Relaxed surfaces of HfZr3N (Pmn21)

Miller indices refer to the conventional cell with roughly a = 6.6 Å, b = 5.7 Å, c = 5.2 Å. A slab's termination, or an adsorbate's site, needn't be the most stable one. Unless it was free, the lattice is the bulk crystal's, which may come from another functional.

A (010) slab (4 Hf, 4 N and 12 Zr atoms), relaxed in r2SCAN:
20
Lattice="5.1901 0 0 0 6.5343 0 0 0 24.3773" pbc="T T F"
Zr 2.705 0 7.556
Hf 2.533 3.267 7.608
Zr 0.007 1.629 8.528
Zr 0.007 4.906 8.528
N 1.326 3.267 9.332
N 3.903 0 9.368
Zr 2.602 1.627 10.24
Zr 2.602 4.908 10.24
Hf 5.178 0 11.204
Zr 0.028 3.267 11.215
Zr 2.623 0 13.162
Hf 2.583 3.267 13.174
Zr 0.006 1.641 14.137
Zr 0.006 4.894 14.137
N 3.921 0 15.045
N 1.308 3.267 15.01
Zr 2.602 1.638 15.849
Zr 2.602 4.896 15.849
Hf 5.128 0 16.769
Zr 0.11 3.267 16.821

A (010) slab with CO added as an adsorbate (1 C, 4 Hf, 4 N, 1 O and 12 Zr atoms), relaxed in r2SCAN with the first 12 atoms held:
22
Lattice="5.1901 0 0 0 6.5343 0 0 0 24.3773" pbc="T T F"
Zr 2.705 0 6.306
Hf 2.533 3.267 6.358
Zr 0.007 1.629 7.278
Zr 0.007 4.906 7.278
N 3.903 0 8.118
N 1.326 3.267 8.082
Zr 2.602 1.627 8.99
Zr 2.602 4.908 8.99
Hf 5.178 0 9.954
Zr 0.028 3.267 9.965
Zr 2.623 0 11.912
Hf 2.583 3.267 11.924
Zr 0.038 1.644 12.891
Zr 0.038 4.889 12.891
N 3.925 0 13.717
N 1.391 3.267 13.782
Zr 2.649 1.607 14.674
Zr 2.648 4.927 14.674
Hf 0.05 0 15.537
Zr 0.141 3.267 15.538
C 2.001 0 16.227
O 3.325 0 16.42

A (010) slab with CO added as an adsorbate (1 C, 4 Hf, 4 N, 1 O and 12 Zr atoms), relaxed in r2SCAN with the first 12 atoms held:
22
Lattice="5.1901 0 0 0 6.5343 0 0 0 24.3773" pbc="T T F"
Zr 2.705 0 6.306
Hf 2.533 3.267 6.358
Zr 0.007 1.629 7.278
Zr 0.007 4.906 7.278
N 3.903 0 8.118
N 1.326 3.267 8.082
Zr 2.602 1.627 8.99
Zr 2.602 4.908 8.99
Hf 5.178 0 9.954
Zr 0.028 3.267 9.965
Zr 2.623 0 11.912
Hf 2.583 3.267 11.924
Zr 0.077 1.603 12.864
Zr 5.157 4.84 12.938
N 3.928 0.005 13.739
N 1.365 3.293 13.795
Zr 2.702 1.692 14.62
Zr 2.526 5.066 14.742
Hf 5.159 0.031 15.529
Zr 0.22 3.105 15.617
C 2.126 0.142 16.14
O 1.424 1.333 16.5

A (010) slab with CO added as an adsorbate (1 C, 4 Hf, 4 N, 1 O and 12 Zr atoms), relaxed in r2SCAN with the first 12 atoms held:
22
Lattice="5.1901 0 0 0 6.5343 0 0 0 24.3773" pbc="T T F"
Zr 2.705 0 6.306
Hf 2.533 3.267 6.358
Zr 0.007 1.629 7.278
Zr 0.007 4.906 7.278
N 3.903 0 8.118
N 1.326 3.267 8.082
Zr 2.602 1.627 8.99
Zr 2.602 4.908 8.99
Hf 5.178 0 9.954
Zr 0.028 3.267 9.965
Zr 2.623 0 11.912
Hf 2.583 3.267 11.924
Zr 5.124 1.678 12.864
Zr 0.05 4.956 12.943
N 1.301 3.266 13.714
N 3.867 6.507 13.832
Zr 2.496 1.56 14.604
Zr 2.7 4.709 14.752
Hf 5.007 0.169 15.582
Zr 0.077 3.239 15.582
C 3.084 3.067 16.139
O 3.789 1.855 16.477
